Relaxed structures from a DFT study of Bi on Si's site at the coherent twin boundary on (111) in Si (Fd-3m)

They can include metastable forms, forms that only their symmetry keeps from distorting, and reference structures, such as a clean host or a free molecule. Many lattices were held, and may come from another functional. Learned potentials proposed many of the starting structures, and made any amorphous part.

A periodic cell with the fault and a point defect at one site (1 Bi and 287 Si atoms), relaxed in r2SCAN:
288
Lattice="11.54 -6.6626 0 0 13.3252 0 0 0 37.7229" pbc="T T T"
Si 5.761 -3.326 2.323
Si 9.615 -3.331 2.331
Si 0 0 2.337
Si 3.847 0.001 2.331
Si 7.693 0 2.333
Si 1.924 3.332 2.331
Si 5.778 3.336 2.323
Si 9.616 3.33 2.331
Si 0 6.653 2.323
Si 3.846 6.663 2.333
Si 7.692 6.663 2.331
Si 1.923 9.993 2.331
Si 7.683 -4.436 3.097
Si 1.923 -1.111 3.117
Si 5.769 -1.109 3.115
Si 9.615 -1.112 3.115
Si 0 2.221 3.117
Si 3.857 2.227 3.097
Si 7.695 2.221 3.115
Si 1.924 5.551 3.115
Si 5.77 5.554 3.115
Si 9.616 5.552 3.117
Si 0 8.872 3.097
Si 3.845 8.883 3.115
Si 7.67 -4.428 5.446
Si 3.87 2.234 5.446
Si 0 8.857 5.446
Si 1.932 -1.115 5.474
Si 5.77 -1.108 5.471
Si 9.614 -1.111 5.471
Si 0 2.231 5.474
Si 7.695 2.219 5.471
Si 9.608 5.547 5.474
Si 1.925 5.551 5.471
Si 5.769 5.555 5.471
Si 3.844 8.882 5.471
Si 9.592 -5.538 6.206
Si 1.947 1.124 6.206
Si 0 11.077 6.206
Si 3.853 -2.225 6.258
Si 7.69 -2.218 6.256
Si 5.774 1.111 6.256
Si 9.615 1.106 6.256
Si 0 4.45 6.258
Si 3.849 4.445 6.256
Si 7.686 4.438 6.258
Si 1.924 7.769 6.256
Si 5.765 7.774 6.256
Si 9.395 -5.425 8.534
Si 2.144 1.238 8.534
Si 0 10.848 8.534
Si 3.848 -2.222 8.61
Si 7.668 -2.199 8.611
Si 5.801 1.121 8.611
Si 9.61 1.078 8.611
Si 0 4.443 8.61
Si 7.692 4.441 8.61
Si 3.871 4.464 8.611
Si 1.93 7.741 8.611
Si 5.738 7.784 8.611
Si 5.767 -3.329 9.41
Si 9.591 -3.274 9.416
Bi 0 -0.001 9.409
Si 3.909 -0.007 9.416
Si 7.693 0 9.411
Si 5.773 3.333 9.41
Si 9.579 3.281 9.416
Si 1.948 3.388 9.416
Si 0 6.659 9.41
Si 3.846 6.663 9.411
Si 7.631 6.656 9.416
Si 1.961 9.943 9.416
Si 5.771 -3.332 11.783
Si 9.613 -3.323 11.789
Si 3.855 -0.001 11.788
Si 7.693 0 11.785
Si 1.927 3.339 11.788
Si 5.769 3.331 11.783
Si 9.612 3.325 11.789
Si 0 6.663 11.783
Si 3.847 6.663 11.785
Si 7.685 6.662 11.789
Si 1.929 9.987 11.789
Si 0 0 12.049
Si 9.577 -5.529 12.613
Si 3.849 -2.222 12.572
Si 7.689 -2.218 12.576
Si 1.963 1.133 12.613
Si 5.774 1.113 12.576
Si 9.617 1.105 12.576
Si 0 4.445 12.572
Si 3.851 4.444 12.576
Si 7.691 4.44 12.572
Si 1.923 7.768 12.576
Si 5.766 7.776 12.576
Si 0 11.059 12.613
Si 3.847 -2.221 14.927
Si 7.691 -2.219 14.931
Si 5.772 1.112 14.931
Si 9.617 1.108 14.931
Si 0 4.443 14.927
Si 3.849 4.443 14.931
Si 7.692 4.441 14.927
Si 1.923 7.77 14.931
Si 5.767 7.775 14.931
Si 9.601 -5.543 14.961
Si 1.939 1.12 14.96
Si 0 11.086 14.961
Si 7.679 -4.433 15.73
Si 1.926 -1.112 15.716
Si 5.769 -1.109 15.712
Si 9.616 -1.112 15.712
Si 0 2.225 15.716
Si 3.861 2.229 15.73
Si 7.695 2.221 15.712
Si 1.924 5.551 15.712
Si 5.771 5.554 15.712
Si 9.613 5.551 15.716
Si 0 8.867 15.73
Si 3.845 8.884 15.712
Si 7.688 -4.438 18.08
Si 1.924 -1.111 18.071
Si 5.769 -1.11 18.068
Si 9.616 -1.111 18.068
Si 0 2.222 18.071
Si 3.852 2.224 18.08
Si 7.694 2.221 18.068
Si 1.923 5.552 18.068
Si 5.77 5.553 18.068
Si 9.615 5.552 18.071
Si 0 8.877 18.08
Si 3.846 8.884 18.068
Si 5.765 -3.328 18.857
Si 9.616 -3.33 18.854
Si 0 0 18.851
Si 3.848 0.001 18.854
Si 7.693 0 18.85
Si 1.924 3.332 18.854
Si 5.775 3.334 18.857
Si 9.616 3.33 18.854
Si 0 6.658 18.857
Si 3.847 6.663 18.851
Si 7.692 6.663 18.854
Si 1.924 9.993 18.854
Si 5.767 -3.329 21.211
Si 9.617 -3.331 21.208
Si 0 0 21.207
Si 3.847 0 21.209
Si 7.693 0 21.206
Si 1.923 3.332 21.208
Si 5.773 3.333 21.211
Si 9.616 3.331 21.208
Si 0 6.66 21.211
Si 3.847 6.663 21.206
Si 7.693 6.663 21.208
Si 1.924 9.994 21.209
Si 9.617 -5.552 21.99
Si 3.845 -2.22 21.994
Si 7.693 -2.22 21.991
Si 1.923 1.111 21.99
Si 5.771 1.111 21.991
Si 9.617 1.11 21.991
Si 0 4.44 21.994
Si 3.847 4.442 21.991
Si 7.695 4.443 21.994
Si 1.923 7.773 21.991
Si 5.769 7.774 21.991
Si 0 11.104 21.99
Si 9.617 -5.552 24.345
Si 3.846 -2.22 24.348
Si 7.693 -2.22 24.345
Si 1.923 1.111 24.345
Si 5.77 1.111 24.345
Si 9.616 1.11 24.345
Si 0 4.441 24.347
Si 3.847 4.442 24.345
Si 7.694 4.442 24.347
Si 1.923 7.773 24.345
Si 5.769 7.773 24.345
Si 0 11.105 24.345
Si 7.693 -4.441 25.127
Si 1.923 -1.11 25.129
Si 5.77 -1.11 25.128
Si 9.616 -1.11 25.128
Si 0 2.221 25.129
Si 3.847 2.221 25.127
Si 7.694 2.221 25.128
Si 1.923 5.552 25.128
Si 5.77 5.553 25.128
Si 9.617 5.553 25.129
Si 0 8.884 25.127
Si 3.846 8.884 25.128
Si 7.693 -4.441 27.48
Si 1.923 -1.11 27.481
Si 5.77 -1.11 27.481
Si 9.616 -1.11 27.481
Si 0 2.221 27.481
Si 3.847 2.221 27.48
Si 7.693 2.221 27.481
Si 1.923 5.552 27.481
Si 5.77 5.553 27.481
Si 9.617 5.553 27.481
Si 0 8.883 27.48
Si 3.846 8.884 27.481
Si 5.77 -3.331 28.267
Si 9.616 -3.331 28.267
Si 0 0 28.267
Si 3.846 0.001 28.267
Si 7.693 0 28.267
Si 1.923 3.331 28.267
Si 5.77 3.332 28.267
Si 9.617 3.332 28.267
Si 0 6.663 28.267
Si 3.846 6.663 28.267
Si 7.693 6.663 28.267
Si 1.923 9.994 28.267
Si 5.77 -3.331 30.641
Si 9.616 -3.331 30.64
Si 0 0 30.639
Si 3.846 0.001 30.64
Si 7.693 0 30.64
Si 1.923 3.331 30.64
Si 5.77 3.332 30.641
Si 9.617 3.331 30.64
Si 0 6.663 30.641
Si 3.846 6.663 30.64
Si 7.693 6.663 30.64
Si 1.923 9.994 30.64
Si 7.693 -4.441 31.427
Si 1.923 -1.11 31.426
Si 5.77 -1.11 31.427
Si 9.616 -1.11 31.426
Si 0 2.221 31.426
Si 3.846 2.221 31.428
Si 7.693 2.221 31.426
Si 1.923 5.552 31.427
Si 5.769 5.553 31.426
Si 9.617 5.553 31.426
Si 0 8.884 31.427
Si 3.846 8.884 31.426
Si 7.693 -4.442 33.78
Si 1.922 -1.11 33.778
Si 5.77 -1.11 33.779
Si 9.616 -1.11 33.779
Si 0 2.22 33.778
Si 3.846 2.221 33.78
Si 7.693 2.221 33.779
Si 1.923 5.552 33.779
Si 5.77 5.553 33.779
Si 9.617 5.553 33.778
Si 0 8.884 33.78
Si 3.846 8.884 33.779
Si 9.617 -5.552 34.562
Si 3.845 -2.22 34.559
Si 7.693 -2.22 34.562
Si 1.923 1.11 34.563
Si 5.77 1.111 34.562
Si 9.616 1.111 34.562
Si 0 4.441 34.559
Si 3.846 4.442 34.562
Si 7.694 4.443 34.558
Si 1.923 7.773 34.562
Si 5.77 7.773 34.562
Si 0 11.105 34.562
Si 9.617 -5.552 36.918
Si 3.844 -2.219 36.911
Si 7.693 -2.22 36.917
Si 1.923 1.11 36.918
Si 5.77 1.111 36.917
Si 9.616 1.11 36.917
Si 0 4.439 36.912
Si 3.847 4.442 36.917
Si 7.695 4.443 36.911
Si 1.923 7.773 36.917
Si 5.769 7.773 36.917
Si 0 11.105 36.917
Si 5.766 -3.329 37.694
Si 9.617 -3.331 37.699
Si 0 0 37.703
Si 3.846 -0.001 37.699
Si 7.693 0 37.701
Si 1.922 3.332 37.699
Si 5.774 3.334 37.694
Si 9.616 3.332 37.699
Si 0 6.658 37.694
Si 3.846 6.663 37.701
Si 7.694 6.662 37.699
Si 1.924 9.995 37.699

A periodic cell with the fault and a point defect at one site (1 Bi and 287 Si atoms), relaxed in r2SCAN:
288
Lattice="11.54 -6.6626 0 0 13.3252 0 0 0 37.7229" pbc="T T T"
Si 5.769 -3.332 2.333
Si 9.601 -3.323 2.311
Si 3.85 -0.002 2.33
Si 7.693 0 2.333
Si 1.923 3.335 2.33
Si 5.785 3.34 2.311
Si 9.617 3.331 2.333
Si -0.001 6.662 2.333
Si 3.847 6.663 2.333
Si 7.693 6.663 2.333
Si 11.536 6.661 2.33
Si 1.923 9.976 2.311
Si 7.692 -4.441 3.115
Si 11.522 -4.432 3.084
Si 5.772 -1.112 3.118
Si 9.615 -1.11 3.115
Si 3.864 2.231 3.085
Si 7.694 2.222 3.115
Si 1.923 5.555 3.118
Si 5.771 5.553 3.115
Si 9.614 5.551 3.118
Si 0 8.882 3.115
Si 3.846 8.882 3.115
Si 1.923 12.195 3.084
Si 11.5 -4.419 5.431
Si 3.886 2.244 5.431
Si 1.923 12.169 5.431
Si 7.691 -4.441 5.472
Si 5.777 -1.114 5.474
Si 9.615 -1.109 5.472
Si 7.695 2.221 5.472
Si 9.609 5.548 5.474
Si 1.923 5.56 5.474
Si 5.771 5.554 5.472
Si -0.001 8.882 5.472
Si 3.847 8.882 5.472
Si 1.923 1.11 5.982
Si 3.855 -2.224 6.258
Si 7.699 -2.224 6.264
Si 5.777 1.105 6.258
Si 9.617 1.11 6.258
Si 7.687 4.438 6.264
Si 11.531 4.439 6.258
Si 0.001 4.45 6.258
Si 3.845 4.45 6.258
Si 1.923 7.78 6.264
Si 5.77 7.773 6.258
Si 9.61 7.767 6.258
Si 7.695 -2.222 8.62
Si 11.503 -2.172 8.613
Bi 1.923 1.111 8.616
Si 5.83 1.118 8.614
Si 9.617 1.111 8.613
Si 7.691 4.441 8.62
Si 11.516 4.386 8.613
Si 3.883 4.49 8.613
Si 1.923 7.775 8.62
Si 5.77 7.773 8.613
Si 9.556 7.78 8.613
Si 3.87 11.048 8.613
Si 9.616 -3.331 9.421
Si 7.723 -0.008 9.413
Si 11.531 0.03 9.414
Si 5.771 3.332 9.421
Si 9.595 3.309 9.413
Si 3.855 6.693 9.413
Si 7.663 6.655 9.413
Si 1.923 9.993 9.421
Si 5.792 9.972 9.414
Si 4.075 -0.132 9.501
Si 1.923 3.595 9.501
Si 11.312 6.531 9.501
Si 9.617 -3.332 11.794
Si 3.877 -0.018 11.837
Si 7.698 -0.001 11.787
Si 11.538 0.005 11.787
Si 5.769 3.331 11.794
Si 9.613 3.328 11.787
Si 1.923 3.367 11.837
Si 11.51 6.645 11.837
Si 3.848 6.668 11.787
Si 7.688 6.662 11.787
Si 1.923 9.995 11.794
Si 5.773 9.99 11.787
Si 1.923 1.111 12.549
Si 7.692 -2.22 12.576
Si 11.527 -2.207 12.594
Si 5.788 1.115 12.594
Si 9.617 1.111 12.579
Si 7.694 4.442 12.576
Si 11.535 4.424 12.594
Si 3.86 4.455 12.595
Si 1.923 7.772 12.576
Si 5.77 7.773 12.579
Si 9.598 7.778 12.594
Si 3.852 11.086 12.595
Si 9.609 -5.549 14.943
Si 7.693 -2.221 14.931
Si 11.533 -2.216 14.943
Si 1.923 1.11 14.916
Si 5.778 1.114 14.943
Si 9.617 1.11 14.933
Si 3.853 4.447 14.943
Si 7.694 4.442 14.931
Si 1.924 7.773 14.931
Si 5.77 7.773 14.933
Si -0.001 11.096 14.943
Si 3.848 11.096 14.943
Si 7.688 -4.439 15.722
Si 1.923 -1.11 15.71
Si 5.771 -1.111 15.717
Si 9.611 -1.107 15.722
Si 0.001 2.221 15.71
Si 3.846 2.221 15.71
Si 7.699 2.224 15.721
Si 1.923 5.554 15.717
Si 5.775 5.555 15.722
Si 9.616 5.552 15.717
Si 0 8.877 15.721
Si 3.847 8.877 15.722
Si 7.691 -4.44 18.074
Si 1.924 -1.109 18.066
Si 5.771 -1.111 18.071
Si 9.614 -1.109 18.074
Si 0.002 2.22 18.066
Si 3.845 2.22 18.066
Si 7.696 2.222 18.074
Si 1.923 5.553 18.071
Si 5.773 5.554 18.074
Si 9.616 5.552 18.071
Si 0 8.88 18.074
Si 3.847 8.881 18.074
Si 5.769 -3.331 18.856
Si 9.617 -3.332 18.851
Si 0 0 18.852
Si 3.847 0 18.851
Si 7.692 0.001 18.856
Si 1.924 3.331 18.851
Si 5.77 3.331 18.851
Si 9.618 3.332 18.856
Si 0 6.661 18.856
Si 3.847 6.661 18.856
Si 7.695 6.664 18.856
Si 1.923 9.994 18.851
Si 5.769 -3.331 21.21
Si 9.617 -3.332 21.206
Si 0 0 21.207
Si 3.847 0 21.206
Si 7.693 0.001 21.209
Si 1.924 3.331 21.206
Si 5.77 3.331 21.206
Si 9.618 3.332 21.209
Si 0 6.662 21.21
Si 3.847 6.662 21.209
Si 7.694 6.663 21.209
Si 1.924 9.995 21.206
Si 9.618 -5.552 21.991
Si 3.846 -2.22 21.991
Si 7.694 -2.221 21.991
Si 1.924 1.11 21.99
Si 5.769 1.111 21.991
Si 9.617 1.11 21.992
Si 0 4.441 21.991
Si 3.847 4.441 21.991
Si 7.693 4.441 21.99
Si 1.924 7.773 21.991
Si 5.77 7.773 21.992
Si 0.001 11.105 21.991
Si 9.617 -5.552 24.345
Si 3.846 -2.221 24.345
Si 7.694 -2.221 24.345
Si 1.923 1.11 24.344
Si 5.77 1.111 24.345
Si 9.617 1.11 24.346
Si 0 4.441 24.345
Si 3.847 4.441 24.345
Si 7.693 4.442 24.345
Si 1.923 7.773 24.345
Si 5.77 7.773 24.346
Si 0 11.105 24.345
Si 7.694 -4.442 25.128
Si 1.923 -1.11 25.127
Si 5.77 -1.11 25.127
Si 9.617 -1.111 25.128
Si 0 2.221 25.127
Si 3.846 2.221 25.127
Si 7.693 2.221 25.128
Si 1.923 5.552 25.127
Si 5.77 5.552 25.128
Si 9.617 5.552 25.127
Si 0 8.884 25.128
Si 3.847 8.884 25.128
Si 7.693 -4.442 27.48
Si 1.923 -1.111 27.479
Si 5.77 -1.11 27.479
Si 9.617 -1.11 27.48
Si 0 2.221 27.479
Si 3.847 2.221 27.479
Si 7.693 2.221 27.48
Si 1.923 5.552 27.479
Si 5.77 5.552 27.48
Si 9.617 5.552 27.479
Si 0 8.884 27.48
Si 3.847 8.884 27.48
Si 5.77 -3.331 28.266
Si 9.617 -3.331 28.266
Si 0 0 28.265
Si 3.846 0 28.265
Si 7.693 0 28.266
Si 1.923 3.331 28.265
Si 5.77 3.331 28.267
Si 9.617 3.331 28.266
Si 0 6.663 28.266
Si 3.847 6.663 28.266
Si 7.693 6.663 28.266
Si 1.923 9.994 28.266
Si 5.769 -3.331 30.639
Si 9.616 -3.331 30.64
Si 0.001 0.001 30.638
Si 3.846 0.001 30.637
Si 7.693 0.001 30.638
Si 1.923 3.33 30.638
Si 5.77 3.332 30.64
Si 9.617 3.331 30.639
Si 0 6.662 30.639
Si 3.847 6.662 30.638
Si 7.693 6.663 30.639
Si 1.923 9.994 30.639
Si 7.693 -4.441 31.425
Si 1.923 -1.11 31.425
Si 5.769 -1.11 31.423
Si 9.616 -1.11 31.425
Si 0 2.221 31.425
Si 3.846 2.221 31.425
Si 7.694 2.221 31.426
Si 1.923 5.551 31.423
Si 5.77 5.553 31.426
Si 9.618 5.553 31.423
Si 0 8.883 31.425
Si 3.847 8.883 31.425
Si 7.692 -4.441 33.778
Si 1.923 -1.11 33.778
Si 5.768 -1.109 33.773
Si 9.616 -1.11 33.778
Si 0 2.221 33.778
Si 3.846 2.221 33.778
Si 7.694 2.221 33.778
Si 1.923 5.55 33.773
Si 5.77 5.553 33.778
Si 9.618 5.553 33.774
Si 0 8.883 33.778
Si 3.846 8.883 33.778
Si 9.616 -5.552 34.559
Si 3.847 -2.221 34.559
Si 7.69 -2.219 34.556
Si 1.923 1.111 34.562
Si 5.77 1.11 34.559
Si 9.616 1.111 34.562
Si 0 4.442 34.559
Si 3.846 4.442 34.559
Si 7.696 4.444 34.556
Si 1.923 7.769 34.556
Si 5.77 7.773 34.562
Si -0.001 11.104 34.559
Si 9.615 -5.552 36.913
Si 3.847 -2.222 36.913
Si 7.688 -2.218 36.908
Si 1.923 1.111 36.917
Si 5.771 1.111 36.913
Si 9.616 1.111 36.916
Si -0.001 4.443 36.913
Si 3.847 4.443 36.913
Si 7.698 4.445 36.908
Si 1.923 7.767 36.908
Si 5.77 7.773 36.916
Si -0.001 11.103 36.913
Si 5.769 -3.331 37.7
Si 9.61 -3.327 37.685
Si 3.848 -0.001 37.698
Si 7.693 0 37.7
Si 1.923 3.333 37.698
Si 5.777 3.335 37.685
Si 9.617 3.332 37.7
Si 0 6.662 37.7
Si 3.846 6.662 37.7
Si 7.693 6.663 37.7
Si 11.538 6.662 37.698
Si 1.923 9.986 37.685

A periodic cell with the fault and a point defect at one site (1 Bi and 287 Si atoms), relaxed in r2SCAN:
288
Lattice="11.54 -6.6626 0 0 13.3252 0 0 0 37.7229" pbc="T T T"
Si 9.593 -3.318 2.303
Si 3.855 -0.005 2.333
Si 7.694 0.002 2.331
Si 11.538 -0.001 2.331
Si 1.923 3.34 2.332
Si 5.793 3.344 2.303
Si 9.618 3.329 2.33
Si 3.849 6.662 2.331
Si 7.693 6.664 2.33
Si 11.532 6.657 2.333
Si 1.923 9.966 2.303
Si 5.768 9.991 2.33
Si 11.515 -4.428 3.064
Si 5.776 -1.115 3.118
Si 9.614 -1.108 3.116
Si 3.871 2.235 3.064
Si 7.697 2.221 3.116
Si 9.61 5.548 3.118
Si 1.923 5.559 3.118
Si 5.772 5.554 3.116
Si -0.001 8.88 3.116
Si 3.847 8.88 3.116
Si 7.69 8.884 3.116
Si 1.923 12.185 3.064
Si 11.317 -4.313 5.39
Si 4.07 2.349 5.39
Si 1.923 11.958 5.39
Si 5.772 -1.112 5.472
Si 9.593 -1.09 5.473
Si 7.723 2.231 5.473
Si 11.534 2.19 5.473
Si 1.923 5.555 5.472
Si 5.793 5.572 5.473
Si 9.614 5.551 5.472
Si 3.852 8.853 5.473
Si 7.664 8.894 5.473
Si 7.691 -2.22 6.269
Si 11.517 -2.164 6.274
Bi 1.923 1.111 6.254
Si 5.831 1.102 6.274
Si 9.617 1.11 6.268
Si 7.696 4.443 6.269
Si 11.502 4.393 6.274
Si 3.869 4.498 6.274
Si 1.923 7.77 6.269
Si 5.77 7.773 6.268
Si 9.556 7.764 6.274
Si 3.884 11.056 6.274
Si 9.61 -5.544 8.629
Si 7.688 -2.218 8.623
Si 11.53 -2.219 8.629
Si 5.776 1.119 8.629
Si 9.617 1.11 8.622
Si 3.857 4.443 8.629
Si 7.698 4.445 8.623
Si 1.923 7.767 8.623
Si 5.77 7.773 8.622
Si 0.004 11.095 8.629
Si 3.843 11.095 8.629
Si 1.923 1.111 8.876
Si 9.609 -3.327 9.418
Si 7.696 0.001 9.414
Si 11.537 0.002 9.414
Si 5.777 3.335 9.418
Si 9.616 3.328 9.414
Si 3.849 6.665 9.414
Si 7.69 6.664 9.414
Si 1.923 9.986 9.418
Si 5.77 9.991 9.414
Si 3.884 -0.022 9.453
Si 1.923 3.375 9.453
Si 11.502 6.641 9.453
Si 5.772 -3.333 11.789
Si 9.617 -3.331 11.792
Si 3.861 -0.008 11.82
Si 7.696 0 11.788
Si 1.923 3.348 11.82
Si 5.77 3.331 11.792
Si 9.615 3.33 11.788
Si -0.001 6.665 11.789
Si 3.847 6.665 11.788
Si 7.691 6.662 11.789
Si 11.526 6.654 11.82
Si 1.923 9.994 11.792
Si 7.693 -2.221 12.576
Si 11.533 -2.214 12.586
Si 1.923 1.111 12.575
Si 5.78 1.113 12.586
Si 9.617 1.111 12.574
Si 3.854 4.449 12.586
Si 7.693 4.442 12.576
Si 11.537 4.432 12.586
Si 1.923 7.773 12.576
Si 5.77 7.773 12.575
Si 9.607 7.776 12.587
Si 3.849 11.095 12.586
Si 9.613 -5.55 14.937
Si 7.692 -2.22 14.93
Si 11.536 -2.218 14.937
Si 1.923 1.111 14.93
Si 5.774 1.112 14.937
Si 9.617 1.11 14.929
Si 3.85 4.445 14.937
Si 7.694 4.442 14.93
Si 1.923 7.772 14.93
Si 5.77 7.773 14.929
Si -0.001 11.1 14.937
Si 3.847 11.1 14.937
Si 7.69 -4.44 15.716
Si 1.923 -1.111 15.713
Si 5.77 -1.111 15.714
Si 9.613 -1.109 15.716
Si -0.001 2.221 15.713
Si 3.848 2.221 15.713
Si 7.696 2.223 15.716
Si 1.923 5.553 15.714
Si 5.773 5.554 15.716
Si 9.616 5.552 15.714
Si 0 8.88 15.716
Si 3.846 8.88 15.716
Si 7.692 -4.441 18.07
Si 1.923 -1.11 18.068
Si 5.77 -1.111 18.069
Si 9.615 -1.109 18.07
Si 0 2.221 18.068
Si 3.846 2.221 18.068
Si 7.695 2.222 18.07
Si 1.923 5.552 18.069
Si 5.771 5.553 18.07
Si 9.616 5.552 18.069
Si 0 8.882 18.07
Si 3.847 8.882 18.07
Si 5.769 -3.331 18.853
Si 9.616 -3.331 18.851
Si 0 0 18.851
Si 3.847 0 18.851
Si 7.692 0.001 18.853
Si 1.923 3.331 18.851
Si 5.77 3.332 18.851
Si 9.617 3.331 18.853
Si 0 6.662 18.853
Si 3.847 6.662 18.853
Si 7.694 6.663 18.853
Si 1.923 9.993 18.851
Si 5.769 -3.331 21.207
Si 9.616 -3.331 21.205
Si 0 0 21.206
Si 3.847 0 21.206
Si 7.693 0 21.207
Si 1.923 3.331 21.206
Si 5.77 3.331 21.205
Si 9.617 3.331 21.207
Si 0 6.662 21.207
Si 3.847 6.662 21.207
Si 7.694 6.663 21.207
Si 1.923 9.994 21.205
Si 9.617 -5.552 21.989
Si 3.846 -2.221 21.989
Si 7.693 -2.221 21.989
Si 1.923 1.11 21.989
Si 5.77 1.111 21.989
Si 9.616 1.11 21.99
Si 0 4.441 21.989
Si 3.847 4.441 21.989
Si 7.693 4.442 21.989
Si 1.923 7.773 21.989
Si 5.77 7.773 21.99
Si 0 11.104 21.989
Si 9.617 -5.552 24.344
Si 3.846 -2.221 24.344
Si 7.693 -2.221 24.343
Si 1.923 1.11 24.343
Si 5.77 1.11 24.344
Si 9.617 1.11 24.344
Si 0 4.442 24.343
Si 3.847 4.441 24.344
Si 7.693 4.442 24.343
Si 1.923 7.773 24.343
Si 5.77 7.773 24.344
Si 0 11.104 24.343
Si 7.693 -4.442 25.126
Si 1.923 -1.111 25.126
Si 5.77 -1.111 25.126
Si 9.616 -1.111 25.126
Si 0 2.221 25.126
Si 3.847 2.221 25.126
Si 7.693 2.221 25.126
Si 1.923 5.552 25.126
Si 5.77 5.552 25.126
Si 9.617 5.552 25.126
Si 0 8.883 25.126
Si 3.846 8.883 25.126
Si 7.693 -4.442 27.478
Si 1.923 -1.111 27.478
Si 5.77 -1.111 27.478
Si 9.616 -1.111 27.478
Si 0 2.221 27.478
Si 3.847 2.221 27.478
Si 7.693 2.221 27.479
Si 1.923 5.552 27.478
Si 5.77 5.552 27.479
Si 9.617 5.552 27.478
Si 0 8.883 27.479
Si 3.846 8.883 27.479
Si 5.77 -3.332 28.265
Si 9.617 -3.332 28.265
Si 0.001 0 28.264
Si 3.846 0 28.264
Si 7.693 0 28.265
Si 1.923 3.33 28.264
Si 5.77 3.331 28.266
Si 9.617 3.331 28.265
Si 0 6.662 28.265
Si 3.847 6.662 28.265
Si 7.693 6.662 28.264
Si 1.923 9.994 28.265
Si 5.77 -3.332 30.638
Si 9.617 -3.332 30.639
Si 0.001 0 30.636
Si 3.846 0 30.636
Si 7.693 0 30.637
Si 1.923 3.33 30.636
Si 5.77 3.331 30.639
Si 9.617 3.331 30.637
Si 0 6.662 30.638
Si 3.847 6.662 30.638
Si 7.693 6.662 30.637
Si 1.923 9.993 30.639
Si 7.693 -4.442 31.424
Si 1.923 -1.111 31.424
Si 5.769 -1.11 31.421
Si 9.617 -1.111 31.424
Si 0 2.22 31.424
Si 3.846 2.22 31.424
Si 7.694 2.22 31.424
Si 1.923 5.55 31.421
Si 5.77 5.552 31.424
Si 9.618 5.553 31.42
Si 0 8.883 31.424
Si 3.847 8.883 31.424
Si 7.693 -4.442 33.777
Si 1.923 -1.111 33.778
Si 5.768 -1.11 33.771
Si 9.616 -1.111 33.777
Si 0 2.22 33.777
Si 3.846 2.22 33.778
Si 7.694 2.22 33.777
Si 1.923 5.549 33.771
Si 5.77 5.552 33.777
Si 9.619 5.553 33.771
Si 0 8.882 33.777
Si 3.847 8.882 33.777
Si 3.847 -2.221 34.558
Si 7.689 -2.219 34.553
Si 1.923 1.11 34.561
Si 5.77 1.109 34.558
Si 9.617 1.11 34.56
Si 0.001 4.441 34.558
Si 3.846 4.441 34.558
Si 7.698 4.443 34.553
Si 1.923 7.767 34.553
Si 5.77 7.772 34.56
Si 9.617 7.772 34.558
Si 0 11.104 34.558
Si 9.615 -5.553 36.913
Si 7.684 -2.217 36.904
Si 1.923 1.109 36.918
Si 5.771 1.11 36.913
Si 9.617 1.11 36.915
Si -0.001 4.442 36.913
Si 3.848 4.442 36.913
Si 7.702 4.446 36.904
Si 1.923 7.762 36.904
Si 5.77 7.772 36.915
Si 0 11.102 36.913
Si 3.847 11.102 36.913
Si 9.606 -3.326 37.678
Si 0 -0.001 37.698
Si 3.847 -0.001 37.698
Si 7.693 0 37.698
Si 1.923 3.331 37.698
Si 5.781 3.337 37.678
Si 9.618 3.33 37.698
Si -0.001 6.661 37.698
Si 3.848 6.661 37.698
Si 7.694 6.663 37.698
Si 1.923 9.98 37.678
Si 5.769 9.993 37.698
